Relaxed surfaces of SiGe3S8 (P21/m)

Miller indices refer to the conventional cell with roughly a = 7.0 Å, b = 7.1 Å, c = 10.8 Å, beta = 90.2°. A slab's termination, or an adsorbate's site, needn't be the most stable one. Unless it was free, the lattice is the bulk crystal's, which may come from another functional.

A (001) slab (6 Ge, 16 S and 2 Si atoms), relaxed in r2SCAN+rVV10 with the first 8 atoms held:
24
Lattice="6.9549 0 0 0 6.9954 0 0 0 24.6042" pbc="T T F"
Ge 3.503 6.881 10.755
Ge 6.929 6.881 10.755
S 1.739 6.833 12.109
S 5.216 6.871 12.183
S 1.739 3.348 12.421
S 5.216 3.386 12.495
Ge 0.025 3.339 13.849
Ge 3.452 3.339 13.849
S 5.216 3.474 7.016
S 5.216 6.881 6.958
Si 5.216 5.201 8.31
Ge 5.216 1.657 8.351
S 0.039 5.071 9.467
S 3.439 5.071 9.467
S 0.102 1.757 9.572
S 3.375 1.757 9.572
S 3.58 1.467 15.033
S 6.853 1.467 15.033
S 3.516 5.148 15.137
S 6.916 5.148 15.137
Ge 1.739 1.567 16.253
Si 1.739 5.019 16.294
S 1.739 3.338 17.646
S 1.739 6.746 17.588
